Relaxed structures from a DFT study of interstitial Te inside the layer in free-standing monolayer GaTe

They can include metastable forms and reference structures, such as a clean host or a free molecule. Learned potentials proposed many of the starting structures, and made any amorphous part.

A slab (Ga72Te73, charge +1, net moment 1 μB), relaxed in r2SCAN+rVV10:
145
Lattice="24.3866 0 0 -12.1933 21.1194 0 0 0 21" pbc="T T F"
Te 12.004 16.281 7.532
Te -10.132 20.188 7.528
Te -7.958 16.328 7.728
Te 8.141 2.347 8.008
Te 12.203 2.346 8.024
Te 16.266 2.344 8.025
Te 20.334 2.334 8.01
Te -0.002 2.369 8.048
Te -2.031 5.873 8.028
Te 2.041 5.886 8.016
Te 6.101 5.867 8.02
Te 10.168 5.864 8.028
Te 14.233 5.862 8.025
Te 18.298 5.86 8.032
Te -4.063 9.391 8.018
Te 0 9.391 8.027
Te 4.067 9.387 8.02
Te 8.133 9.386 8.02
Te 12.201 9.378 8.01
Te 16.26 9.381 8.014
Te -2.029 12.907 8.013
Te 2.029 12.907 8.027
Te 6.085 12.891 8.017
Te -0.001 16.425 8.017
Te 4.061 16.424 8.027
Te -2.025 19.949 8.012
Te 2.043 19.946 8.03
Te 6.114 19.945 8.01
Te 4.067 2.331 8.104
Te -6.103 12.905 8.062
Te 10.177 12.914 8.105
Te 14.219 12.911 8.089
Te -4.064 16.436 8.06
Te 8.113 16.418 8.054
Ga -10.168 17.609 8.147
Te -6.106 19.949 8.087
Te 10.23 19.906 8.162
Ga 8.161 0.018 9.288
Ga 12.201 0.002 9.284
Ga 16.275 -0.001 9.285
Ga 20.321 0.003 9.292
Ga 6.132 3.528 9.287
Ga 10.171 3.516 9.284
Ga 14.235 3.517 9.287
Ga 18.302 3.508 9.285
Ga 22.338 3.53 9.287
Ga 2.023 3.559 9.284
Ga -4.063 7.048 9.287
Ga 0.003 7.046 9.285
Ga 4.074 7.046 9.285
Ga 8.135 7.038 9.284
Ga 12.203 7.034 9.286
Ga 16.262 7.034 9.286
Ga 10.173 10.527 9.289
Ga 14.228 10.523 9.292
Ga 18.289 10.537 9.29
Ga -2.033 10.565 9.285
Ga 2.036 10.56 9.286
Ga 6.098 10.551 9.285
Ga -8.134 14.129 9.278
Ga -4.046 14.072 9.29
Ga -0.003 14.082 9.285
Ga 4.061 14.077 9.285
Ga 8.092 14.068 9.287
Ga 12.211 14.212 9.262
Ga 10.26 17.477 9.262
Ga -6.142 17.579 9.275
Ga -2.011 17.615 9.288
Ga 2.027 17.598 9.286
Ga 6.082 17.612 9.286
Ga -8.235 21.038 9.259
Ga -12.041 21.102 9.26
Te 13.379 18.09 10.499
Ga 8.161 0.017 11.709
Ga 12.201 0.002 11.712
Ga 16.275 -0.001 11.714
Ga 20.321 0.002 11.708
Ga 6.133 3.528 11.709
Ga 10.172 3.516 11.712
Ga 14.235 3.517 11.712
Ga 18.302 3.508 11.714
Ga 22.338 3.529 11.713
Ga 2.024 3.559 11.711
Ga -4.063 7.048 11.713
Ga 0.003 7.046 11.712
Ga 4.074 7.046 11.711
Ga 8.135 7.038 11.712
Ga 12.203 7.034 11.713
Ga 16.262 7.034 11.714
Ga 10.173 10.526 11.71
Ga 14.228 10.524 11.711
Ga 18.289 10.537 11.711
Ga -2.033 10.565 11.713
Ga 2.036 10.56 11.711
Ga 6.098 10.551 11.712
Ga -8.134 14.13 11.723
Ga -4.046 14.071 11.71
Ga -0.003 14.082 11.712
Ga 4.062 14.077 11.713
Ga 8.092 14.068 11.714
Ga 12.212 14.213 11.739
Ga 10.26 17.477 11.739
Ga -6.141 17.58 11.721
Ga -2.011 17.615 11.71
Ga 2.028 17.598 11.712
Ga 6.082 17.612 11.712
Ga -8.235 21.038 11.736
Ga -12.04 21.103 11.736
Te 10.231 19.908 12.837
Te 4.067 2.33 12.891
Te 0 2.369 12.95
Te -6.103 12.905 12.939
Te 10.177 12.913 12.894
Te 14.219 12.912 12.913
Te -4.064 16.436 12.938
Te 8.112 16.418 12.946
Ga 14.216 17.603 12.851
Te -6.105 19.95 12.91
Te 8.141 2.347 12.988
Te 12.203 2.346 12.974
Te 16.266 2.344 12.974
Te 20.335 2.334 12.99
Te -2.03 5.873 12.971
Te 2.042 5.886 12.98
Te 6.101 5.867 12.976
Te 10.167 5.864 12.969
Te 14.233 5.861 12.975
Te 18.298 5.86 12.968
Te -4.061 9.391 12.981
Te 0.001 9.391 12.971
Te 4.067 9.386 12.976
Te 8.132 9.385 12.977
Te 12.2 9.377 12.99
Te 16.261 9.381 12.987
Te -2.029 12.907 12.985
Te 2.029 12.907 12.971
Te 6.084 12.89 12.981
Te -0.001 16.425 12.98
Te 4.061 16.424 12.971
Te -2.025 19.949 12.985
Te 2.043 19.946 12.967
Te 6.114 19.945 12.989
Te -7.957 16.329 13.27
Te 12.001 16.28 13.472
Te -10.131 20.186 13.464

A slab (Ga72Te73), relaxed in HSE06:
145
Lattice="24.5458 0 0 -12.2729 21.2573 0 0 0 21" pbc="T T F"
Te 10.032 19.963 7.471
Te 0.041 2.596 7.615
Te -10.003 19.995 7.611
Te 8.196 2.371 8.011
Te 12.285 2.362 8.029
Te 16.379 2.353 8.014
Te 6.151 5.913 8.011
Te 10.24 5.912 8.024
Te 14.327 5.904 8.025
Te 18.42 5.888 8.012
Te -4.09 9.439 8.023
Te -0.003 9.444 8.013
Te 4.09 9.45 8.016
Te 16.365 9.449 8.033
Te 8.188 9.458 8.029
Te 12.277 9.456 8.025
Te -6.144 12.996 8.022
Te -2.056 12.985 8.028
Te 2.035 12.98 8.024
Te 6.129 12.989 8.02
Te 10.227 13.009 8.013
Te 14.31 13.008 8.011
Te -4.096 16.532 8.013
Te -0.015 16.53 8.025
Te 4.063 16.517 8.011
Te 8.156 16.528 8.037
Te -2.044 20.075 8.017
Te 2.041 20.071 8.021
Te 6.119 20.057 8.037
Te 20.501 2.305 8.126
Te 4.095 2.364 8.087
Te -2.042 5.875 8.075
Te 2.063 5.902 8.07
Te -8.207 16.552 8.074
Te 12.247 16.603 8.124
Te -6.13 20.093 8.071
Ga 0.042 0.023 8.153
Ga 10.17 17.889 9.243
Ga 8.305 21.119 9.245
Ga 8.209 0.019 9.279
Ga -1.925 3.455 9.263
Ga 1.982 3.5 9.258
Ga 10.24 3.549 9.274
Ga 14.339 3.539 9.274
Ga 18.416 3.532 9.28
Ga 6.172 3.563 9.279
Ga 0 7.097 9.282
Ga 4.121 7.099 9.279
Ga 8.194 7.093 9.274
Ga 12.285 7.093 9.275
Ga 16.379 7.077 9.274
Ga 20.446 7.078 9.281
Ga -6.131 10.632 9.275
Ga -2.047 10.621 9.276
Ga 2.039 10.62 9.274
Ga 6.132 10.633 9.274
Ga 10.235 10.649 9.273
Ga 14.318 10.646 9.274
Ga -4.099 14.175 9.275
Ga -0.008 14.167 9.275
Ga 4.08 14.165 9.273
Ga 8.175 14.173 9.276
Ga 12.267 14.183 9.279
Ga 16.353 14.169 9.28
Ga -6.127 17.709 9.282
Ga -2.057 17.714 9.275
Ga 2.034 17.708 9.274
Ga 6.101 17.694 9.273
Ga -10.243 17.865 9.262
Ga -8.252 21.222 9.258
Ga 0.002 21.251 9.274
Ga 4.089 21.251 9.275
Te 11.547 20.828 10.499
Ga 8.209 0.019 11.724
Ga -1.926 3.455 11.744
Ga 1.983 3.501 11.745
Ga 10.24 3.55 11.727
Ga 14.34 3.539 11.727
Ga 18.417 3.531 11.723
Ga 6.172 3.563 11.724
Ga -0.002 7.096 11.727
Ga 4.122 7.1 11.723
Ga 8.194 7.093 11.727
Ga 12.285 7.093 11.725
Ga 16.379 7.076 11.728
Ga 20.447 7.077 11.727
Ga -6.131 10.632 11.728
Ga -2.047 10.621 11.729
Ga 2.039 10.62 11.727
Ga 6.133 10.634 11.726
Ga 10.235 10.649 11.727
Ga 14.318 10.647 11.728
Ga -4.099 14.175 11.728
Ga -0.008 14.167 11.726
Ga 4.08 14.166 11.726
Ga 8.175 14.173 11.723
Ga 12.267 14.183 11.722
Ga 16.352 14.169 11.726
Ga -6.129 17.708 11.727
Ga -2.057 17.713 11.728
Ga 2.035 17.708 11.726
Ga 6.101 17.694 11.724
Ga -10.244 17.865 11.743
Ga -8.25 21.222 11.746
Ga 0.002 21.252 11.726
Ga 4.088 21.251 11.723
Ga 10.168 17.889 11.754
Ga 8.305 21.118 11.757
Ga 0.043 0.024 12.842
Te 20.501 2.304 12.879
Te 4.096 2.364 12.917
Te -2.043 5.874 12.936
Te 2.064 5.902 12.935
Te -8.208 16.552 12.935
Te 12.245 16.603 12.876
Te -6.13 20.094 12.936
Te 8.197 2.371 12.991
Te 12.285 2.362 12.972
Te 16.379 2.352 12.988
Te 6.152 5.913 12.992
Te 10.24 5.912 12.977
Te 14.327 5.904 12.976
Te 18.419 5.888 12.992
Te -4.09 9.44 12.982
Te -0.003 9.445 12.992
Te 16.365 9.448 12.969
Te 4.091 9.45 12.985
Te 8.188 9.458 12.972
Te 12.277 9.456 12.976
Te -6.143 12.996 12.982
Te -2.055 12.985 12.976
Te 2.035 12.981 12.976
Te 6.13 12.99 12.979
Te 10.227 13.009 12.988
Te 14.309 13.008 12.992
Te -4.095 16.532 12.992
Te -0.014 16.53 12.976
Te 4.063 16.518 12.988
Te 8.156 16.528 12.962
Te -2.043 20.075 12.985
Te 2.042 20.071 12.979
Te 6.119 20.057 12.961
Te 0.042 2.594 13.387
Te -10.005 19.996 13.391
Te 10.032 19.963 13.529

A slab (Ga72Te73, charge -1, net moment 1 μB), relaxed in r2SCAN+rVV10:
145
Lattice="24.3866 0 0 -12.1933 21.1194 0 0 0 21" pbc="T T F"
Te 19.913 2.111 7.492
Te 0.263 2.292 7.642
Te -1.949 6.124 7.643
Te 16.27 9.362 8.047
Te 12.179 16.447 8.046
Te 8.157 2.346 8.066
Te 12.153 2.334 8.074
Te 16.141 2.322 8.079
Te 4.174 2.359 8.061
Te 14.236 5.845 8.068
Te 18.345 5.783 8.15
Te 2.112 5.911 8.067
Te 6.155 5.882 8.051
Te 10.19 5.864 8.098
Te -4.056 9.349 8.086
Te 4.107 9.428 8.052
Te 8.157 9.402 8.084
Te 12.208 9.385 8.081
Te 0.068 9.474 8.062
Te -6.096 12.897 8.058
Te -2.038 12.911 8.053
Te 2.046 12.93 8.068
Te 6.109 12.931 8.099
Te 10.167 12.918 8.081
Te 14.227 12.906 8.079
Te -8.136 16.43 8.057
Te -4.077 16.418 8.071
Te -0.02 16.411 8.085
Te 4.034 16.397 8.074
Te 8.115 16.445 8.067
Te -6.094 19.937 8.051
Te -2.054 19.935 8.085
Te 1.977 19.913 8.072
Te 6.017 19.856 8.079
Te -10.187 19.97 8.085
Te 10.118 20.032 8.149
Ga -0.881 4.186 9.12
Ga 20.18 0.171 9.218
Ga 18.368 3.309 9.22
Ga 2.051 3.494 9.224
Ga -0.012 7.066 9.226
Ga 4.073 0.005 9.298
Ga 8.113 0.001 9.33
Ga -0.022 0.191 9.263
Ga 6.16 3.539 9.328
Ga 14.174 3.498 9.346
Ga -3.908 6.922 9.268
Ga 12.234 7.035 9.34
Ga 16.291 7.006 9.31
Ga 4.143 7.084 9.305
Ga 8.163 7.054 9.339
Ga 14.254 10.546 9.324
Ga 18.295 10.54 9.308
Ga -2.023 10.561 9.298
Ga 2.082 10.604 9.33
Ga 6.126 10.581 9.339
Ga 10.187 10.574 9.34
Ga -8.12 14.084 9.317
Ga -4.069 14.069 9.322
Ga -0.007 14.064 9.332
Ga 8.145 14.116 9.34
Ga 12.197 14.109 9.324
Ga -6.107 17.6 9.321
Ga -2.05 17.588 9.337
Ga 2.014 17.581 9.342
Ga 6.052 17.565 9.346
Ga 10.149 17.642 9.31
Ga 14.212 17.612 9.307
Ga -0.024 21.112 9.341
Ga 4.016 21.091 9.309
Ga 10.163 3.509 9.352
Ga 4.057 14.085 9.353
Te 21.584 3.079 10.292
Ga 4.061 0.007 11.72
Ga -0.026 0.155 11.71
Ga 20.226 0.152 11.706
Ga 18.373 3.359 11.709
Ga 1.95 3.5 11.679
Ga 6.119 3.54 11.746
Ga -3.944 6.94 11.715
Ga -0.057 6.98 11.682
Ga 16.274 7.014 11.729
Ga 4.113 7.067 11.724
Ga 18.287 10.542 11.729
Ga -2.027 10.552 11.72
Ga 2.062 10.569 11.748
Ga -8.121 14.084 11.745
Ga -4.069 14.065 11.749
Ga -6.111 17.602 11.748
Ga 10.148 17.625 11.729
Ga 14.209 17.606 11.728
Ga 4.017 21.091 11.737
Ga 8.107 0.002 11.758
Ga 10.155 3.509 11.778
Ga 14.187 3.512 11.763
Ga 8.149 7.049 11.766
Ga 12.226 7.035 11.768
Ga 14.251 10.547 11.753
Ga 6.115 10.572 11.766
Ga 10.183 10.571 11.764
Ga -0.009 14.059 11.76
Ga 4.054 14.08 11.779
Ga 8.142 14.11 11.768
Ga 12.196 14.107 11.752
Ga -2.051 17.588 11.761
Ga 2.016 17.582 11.769
Ga 6.072 17.57 11.763
Ga -0.022 21.114 11.769
Ga 22.274 3.475 12.674
Te 4.05 2.374 12.934
Te 18.342 5.785 12.869
Te 2.04 5.87 12.882
Te -4.058 9.339 12.933
Te 0.017 9.362 12.938
Te -10.2 19.975 12.931
Te 10.118 20.032 12.866
Te 8.116 2.343 13.033
Te 12.168 2.332 13.049
Te 16.217 2.324 12.977
Te 6.112 5.879 13.021
Te 10.179 5.869 13.02
Te 14.25 5.859 13.031
Te 4.084 9.392 13.022
Te 8.15 9.398 13.022
Te 12.213 9.39 13.017
Te 16.278 9.359 13.011
Te -6.099 12.888 13.002
Te -2.043 12.884 13.01
Te 2.024 12.897 13.034
Te 6.109 12.92 13.02
Te 10.174 12.92 13.017
Te 14.231 12.909 12.995
Te -8.146 16.434 13.001
Te -4.087 16.413 13.009
Te -0.023 16.406 13.018
Te 4.04 16.412 13.049
Te 8.136 16.45 13.031
Te 12.181 16.457 13.01
Te -6.121 19.948 13.009
Te -2.061 19.936 13.017
Te 1.996 19.924 13.026
Te 6.059 19.923 12.976
Te 0.171 2.305 13.302
Te -1.982 6.036 13.304
Te 20.065 2.196 13.508

A slab (Ga72Te73, charge -1, net moment 1 μB), relaxed in r2SCAN+rVV10:
145
Lattice="24.3866 0 0 -12.1933 21.1194 0 0 0 21" pbc="T T F"
Te 0.287 2.343 7.556
Te 19.957 2.156 7.677
Te -1.968 5.957 7.742
Te 4.228 2.341 7.919
Te 2.13 5.924 7.936
Te 0.049 9.512 7.897
Te 8.186 2.348 7.991
Te 12.177 2.336 8.015
Te 6.163 5.877 7.968
Te 10.195 5.866 8.025
Te 14.236 5.852 8.02
Te -4.064 9.349 7.998
Te 4.108 9.435 7.962
Te 8.156 9.402 8.004
Te 12.206 9.388 8.015
Te 16.265 9.365 7.996
Te -6.098 12.896 7.986
Te -2.046 12.919 7.974
Te 2.046 12.935 7.983
Te 6.111 12.936 8.013
Te 10.166 12.921 8.008
Te 14.224 12.911 8.007
Te -8.13 16.423 7.979
Te -4.072 16.42 7.992
Te -0.015 16.42 8.009
Te 4.033 16.4 8.011
Te 8.116 16.45 8.005
Te 12.179 16.453 7.975
Te 5.992 19.85 8.019
Te -6.082 19.932 7.973
Te -2.043 19.937 8.013
Te 1.986 19.927 8.028
Te -10.175 19.955 7.975
Te 16.18 2.331 8.087
Te 18.317 5.794 8.091
Te 10.1 20.043 8.09
Ga 0.006 0.244 9.135
Ga 2.105 3.488 9.085
Ga 0.003 7.115 9.073
Ga 4.07 0.013 9.193
Ga 6.166 3.526 9.239
Ga -3.926 6.947 9.201
Ga 4.138 7.083 9.203
Ga -6.082 10.544 9.239
Ga -2.019 10.557 9.201
Ga 2.058 10.591 9.223
Ga -8.12 14.085 9.246
Ga -4.071 14.076 9.246
Ga -0.008 14.066 9.247
Ga -10.163 17.623 9.223
Ga -6.103 17.598 9.242
Ga 10.156 17.648 9.242
Ga 8.117 0.002 9.252
Ga 20.151 0.045 9.256
Ga 18.314 3.398 9.291
Ga 10.176 3.515 9.284
Ga 14.169 3.515 9.304
Ga 12.222 7.042 9.279
Ga 16.279 7.021 9.27
Ga 8.159 7.052 9.259
Ga 6.122 10.585 9.253
Ga 10.18 10.576 9.267
Ga 14.245 10.558 9.261
Ga 4.056 14.076 9.274
Ga 8.142 14.112 9.267
Ga 12.194 14.115 9.251
Ga 6.052 17.549 9.289
Ga -2.049 17.59 9.264
Ga 2.012 17.582 9.28
Ga -0.028 21.115 9.286
Ga 4.015 21.081 9.295
Ga -0.556 4.31 9.511
Te 21.899 2.673 10.056
Ga 1.951 3.518 11.535
Ga -0.022 6.947 11.511
Ga 4.057 0.021 11.619
Ga -0.014 0.148 11.582
Ga -4.016 6.986 11.635
Ga 4.107 7.063 11.622
Ga -2.013 10.537 11.628
Ga 2.03 10.543 11.646
Ga 14.214 17.614 11.645
Ga 8.105 0.003 11.68
Ga 20.207 0.087 11.724
Ga 6.099 3.528 11.659
Ga 10.15 3.514 11.709
Ga 14.174 3.52 11.722
Ga 8.139 7.047 11.685
Ga 12.208 7.042 11.706
Ga 16.254 7.029 11.692
Ga 6.107 10.571 11.679
Ga 10.172 10.573 11.691
Ga 14.239 10.561 11.688
Ga 18.288 10.551 11.662
Ga -8.124 14.089 11.673
Ga -4.07 14.067 11.672
Ga -0.011 14.056 11.675
Ga 4.047 14.061 11.698
Ga 8.135 14.103 11.694
Ga 12.192 14.112 11.68
Ga -6.11 17.601 11.668
Ga -2.053 17.587 11.689
Ga 2.01 17.577 11.707
Ga 6.063 17.562 11.71
Ga 10.15 17.625 11.662
Ga -0.032 21.114 11.713
Ga 4.02 21.08 11.722
Ga 18.334 3.415 11.755
Ga 22.185 3.407 12.483
Te 2.04 5.864 12.782
Te -10.194 19.982 12.843
Te 10.151 20.027 12.812
Te 4.04 2.367 12.861
Te 18.314 5.839 12.889
Te 6.101 5.874 12.927
Te 0.005 9.329 12.853
Te -4.054 9.359 12.874
Te 4.069 9.389 12.917
Te 8.137 9.396 12.943
Te 16.269 9.382 12.949
Te -6.1 12.896 12.931
Te -2.042 12.874 12.917
Te 2.014 12.875 12.937
Te 6.103 12.913 12.945
Te 10.17 12.922 12.944
Te 14.225 12.92 12.928
Te -8.145 16.438 12.925
Te -4.087 16.413 12.936
Te -0.028 16.397 12.946
Te 12.186 16.46 12.935
Te -2.07 19.933 12.95
Te -6.128 19.951 12.916
Te 8.109 2.345 12.95
Te 12.158 2.334 12.993
Te 16.196 2.325 12.953
Te 10.164 5.872 12.953
Te 14.229 5.869 12.982
Te 12.202 9.397 12.951
Te 4.032 16.392 12.975
Te 8.135 16.445 12.958
Te 1.981 19.918 12.976
Te 6.031 19.885 12.985
Te 0.138 2.323 13.149
Te -2.003 5.964 13.067
Te 20.04 2.189 13.444

A slab (Ga72Te73, charge -1, net moment 1 μB), relaxed in r2SCAN+rVV10:
145
Lattice="24.3866 0 0 -12.1933 21.1194 0 0 0 21" pbc="T T F"
Te 9.976 19.842 7.432
Te 0.036 2.581 7.601
Te -9.939 19.862 7.608
Te 12.215 2.348 8.037
Te 16.275 2.335 8.026
Te 8.143 2.355 8.026
Te 18.307 5.85 8.017
Te 6.113 5.874 8.029
Te 10.181 5.878 8.033
Te 14.237 5.866 8.044
Te -4.062 9.377 8.037
Te 0.006 9.385 8.017
Te 4.063 9.384 8.031
Te 8.143 9.401 8.038
Te 12.198 9.394 8.041
Te 16.27 9.39 8.039
Te -6.102 12.913 8.041
Te -2.035 12.904 8.037
Te 2.024 12.894 8.045
Te 6.098 12.909 8.026
Te 10.162 12.927 8.029
Te 14.219 12.93 8.017
Te -4.06 16.428 8.017
Te -0.014 16.423 8.042
Te 4.044 16.412 8.017
Te 8.094 16.415 8.041
Te -2.032 19.944 8.035
Te 2.034 19.946 8.026
Te 6.069 19.92 8.044
Ga 0.033 0.02 8.135
Te 20.382 2.297 8.122
Te 4.079 2.353 8.094
Te -2.028 5.835 8.097
Te 2.06 5.868 8.081
Te -8.155 16.443 8.092
Te 12.183 16.498 8.118
Te -6.081 19.97 8.077
Ga 10.105 17.788 9.249
Ga 8.156 0.021 9.302
Ga -1.897 3.419 9.279
Ga 1.96 3.468 9.274
Ga 6.132 3.539 9.301
Ga 10.18 3.528 9.294
Ga 14.253 3.513 9.294
Ga 18.311 3.504 9.295
Ga 12.207 7.048 9.296
Ga 16.283 7.032 9.292
Ga 20.312 7.031 9.3
Ga 0.009 7.054 9.301
Ga 4.097 7.053 9.303
Ga 8.147 7.051 9.294
Ga 2.028 10.547 9.296
Ga -6.088 10.562 9.296
Ga -2.024 10.551 9.294
Ga 6.095 10.568 9.293
Ga 10.17 10.584 9.294
Ga 14.232 10.583 9.291
Ga -4.065 14.089 9.295
Ga -0.006 14.076 9.297
Ga 4.063 14.078 9.293
Ga 8.122 14.085 9.295
Ga 12.192 14.105 9.295
Ga 16.244 14.076 9.3
Ga -6.08 17.598 9.298
Ga -2.043 17.598 9.296
Ga 2.031 17.597 9.293
Ga 6.064 17.578 9.293
Ga -10.179 17.761 9.278
Ga 8.262 20.974 9.251
Ga -8.203 21.083 9.272
Ga 0.008 21.114 9.294
Ga 4.064 21.111 9.296
Te 11.494 20.722 10.495
Ga 8.156 0.021 11.72
Ga -1.898 3.425 11.739
Ga 1.961 3.469 11.749
Ga 6.133 3.539 11.721
Ga 10.18 3.527 11.727
Ga 14.253 3.513 11.723
Ga 18.31 3.505 11.718
Ga 12.207 7.048 11.721
Ga 16.283 7.032 11.725
Ga 20.313 7.031 11.72
Ga 0.009 7.054 11.725
Ga 4.096 7.052 11.721
Ga 8.147 7.051 11.726
Ga 2.028 10.547 11.725
Ga -6.088 10.563 11.724
Ga -2.024 10.551 11.727
Ga 6.096 10.569 11.726
Ga 10.17 10.584 11.722
Ga 14.232 10.582 11.725
Ga -4.065 14.089 11.726
Ga -0.006 14.076 11.722
Ga 4.064 14.078 11.724
Ga 8.122 14.086 11.718
Ga 12.192 14.104 11.716
Ga 16.245 14.076 11.72
Ga -6.08 17.598 11.724
Ga -2.043 17.599 11.725
Ga 2.031 17.597 11.725
Ga 6.064 17.579 11.72
Ga -10.176 17.758 11.737
Ga -8.201 21.084 11.744
Ga 0.008 21.113 11.725
Ga 4.065 21.111 11.719
Ga 10.107 17.787 11.755
Ga 8.261 20.975 11.753
Ga 0.037 0.022 12.852
Te 20.381 2.295 12.888
Te 4.08 2.351 12.927
Te -2.029 5.836 12.928
Te 2.06 5.868 12.946
Te -8.155 16.443 12.93
Te 12.182 16.498 12.891
Te -6.082 19.97 12.945
Te 12.216 2.348 12.982
Te 16.276 2.334 12.989
Te 8.144 2.356 12.996
Te 18.307 5.848 13
Te 6.114 5.874 12.993
Te 10.181 5.878 12.986
Te 14.237 5.866 12.973
Te -4.063 9.377 12.984
Te 0.006 9.387 13.006
Te 4.064 9.386 12.99
Te 8.144 9.402 12.981
Te 12.198 9.395 12.976
Te 16.269 9.39 12.979
Te -6.102 12.912 12.98
Te -2.035 12.905 12.983
Te 2.025 12.896 12.974
Te 6.1 12.911 12.991
Te 10.162 12.928 12.985
Te 14.218 12.93 12.999
Te -4.059 16.428 13.005
Te -0.013 16.423 12.977
Te 4.046 16.413 12.999
Te 8.097 16.417 12.97
Te -2.031 19.944 12.986
Te 2.036 19.947 12.991
Te 6.072 19.921 12.968
Te 0.034 2.576 13.414
Te -9.943 19.863 13.402
Te 9.984 19.848 13.568

A slab (Ga72Te73, charge -1, net moment 1 μB), relaxed in HSE06:
145
Lattice="24.5458 0 0 -12.2729 21.2573 0 0 0 21" pbc="T T F"
Te 0.326 2.358 7.56
Te 20.102 2.185 7.728
Te -1.99 5.999 7.763
Te 4.287 2.346 7.904
Te 2.138 5.953 7.924
Te 0.048 9.584 7.887
Te 8.255 2.362 7.992
Te 12.266 2.353 8.02
Te 6.204 5.914 7.969
Te 10.263 5.906 8.025
Te 14.329 5.892 8.027
Te -4.094 9.424 7.988
Te 16.37 9.432 8.003
Te 4.133 9.494 7.961
Te 8.21 9.465 8.003
Te 12.286 9.451 8.017
Te -6.138 12.986 7.989
Te -2.056 13.008 7.976
Te 2.062 13.021 7.982
Te 6.151 13.02 8.012
Te 10.234 13.007 8.008
Te 14.318 12.998 8.008
Te -8.177 16.531 7.98
Te -4.091 16.528 7.993
Te -0.01 16.53 8.011
Te 4.062 16.508 8.013
Te 8.17 16.559 8.009
Te 12.262 16.562 7.979
Te 6.032 19.983 8.017
Te -10.23 20.085 7.968
Te -6.109 20.058 7.972
Te -2.047 20.068 8.015
Te 2.007 20.061 8.034
Te 16.296 2.35 8.09
Te 18.429 5.84 8.083
Te 10.168 20.174 8.079
Ga 0.004 7.176 9.045
Ga 0.012 0.244 9.12
Ga 2.163 3.498 9.06
Ga 4.107 0.007 9.182
Ga 8.18 0.001 9.247
Ga 6.221 3.546 9.231
Ga -3.966 7.014 9.189
Ga 4.155 7.121 9.189
Ga -6.121 10.62 9.235
Ga -2.035 10.63 9.193
Ga 2.07 10.661 9.214
Ga 6.16 10.652 9.244
Ga -8.173 14.181 9.242
Ga -4.095 14.17 9.241
Ga -0.004 14.16 9.241
Ga 12.275 14.209 9.245
Ga -10.222 17.745 9.214
Ga -6.136 17.712 9.237
Ga 10.225 17.769 9.234
Ga 20.288 0.027 9.258
Ga 18.423 3.442 9.301
Ga 10.252 3.541 9.28
Ga 14.271 3.539 9.302
Ga 8.213 7.099 9.251
Ga 12.299 7.091 9.275
Ga 16.385 7.071 9.268
Ga 10.245 10.647 9.26
Ga 14.336 10.631 9.257
Ga 4.085 14.169 9.268
Ga 8.195 14.204 9.26
Ga -2.056 17.706 9.259
Ga 2.03 17.698 9.276
Ga 6.093 17.668 9.283
Ga 4.049 21.224 9.294
Ga -0.022 21.254 9.284
Ga -0.547 4.34 9.545
Te 22.091 2.606 10.053
Ga 1.975 3.553 11.534
Ga -0.007 6.984 11.507
Ga 4.088 0.024 11.635
Ga -0.014 0.144 11.592
Ga -4.059 7.044 11.648
Ga 4.13 7.105 11.635
Ga -2.024 10.603 11.646
Ga 8.164 0.003 11.701
Ga 20.349 0.076 11.75
Ga 6.143 3.549 11.678
Ga 10.221 3.54 11.732
Ga 14.272 3.544 11.747
Ga 8.193 7.094 11.704
Ga 12.285 7.092 11.728
Ga 16.361 7.079 11.716
Ga -6.133 10.623 11.685
Ga 2.039 10.608 11.665
Ga 6.146 10.639 11.697
Ga 10.238 10.645 11.712
Ga 14.331 10.635 11.71
Ga -0.008 14.148 11.695
Ga -8.177 14.184 11.695
Ga -4.094 14.161 11.693
Ga 4.075 14.152 11.718
Ga 8.189 14.195 11.713
Ga 12.273 14.206 11.699
Ga -10.234 17.736 11.662
Ga -6.145 17.718 11.689
Ga -2.062 17.703 11.711
Ga 2.027 17.693 11.729
Ga 6.104 17.681 11.731
Ga 10.22 17.746 11.681
Ga 4.053 21.222 11.747
Ga -0.028 21.253 11.736
Ga 18.443 3.455 11.786
Ga 22.333 3.41 12.472
Te 2.054 5.901 12.796
Te 10.226 20.157 12.836
Te 4.069 2.384 12.868
Te 6.141 5.913 12.934
Te 18.43 5.889 12.919
Te -4.077 9.424 12.894
Te 0.003 9.379 12.859
Te 4.095 9.448 12.924
Te -6.138 12.984 12.945
Te -2.052 12.956 12.928
Te 2.029 12.956 12.949
Te 14.319 13.008 12.944
Te -8.195 16.549 12.938
Te 12.27 16.571 12.943
Te -10.255 20.117 12.854
Te -6.163 20.083 12.928
Te 16.305 2.343 12.978
Te 8.168 2.361 12.964
Te 12.241 2.351 13.008
Te 10.23 5.913 12.969
Te 14.32 5.911 12.995
Te -2.019 5.983 13.031
Te 16.375 9.449 12.962
Te 8.19 9.459 12.955
Te 12.281 9.462 12.966
Te 6.144 12.996 12.957
Te 10.237 13.009 12.957
Te -4.109 16.521 12.951
Te -0.024 16.504 12.96
Te 4.061 16.498 12.989
Te 8.191 16.554 12.967
Te 1.999 20.049 12.991
Te 6.073 20.015 13.006
Te -2.078 20.064 12.966
Te 0.146 2.342 13.14
Te 20.173 2.207 13.44
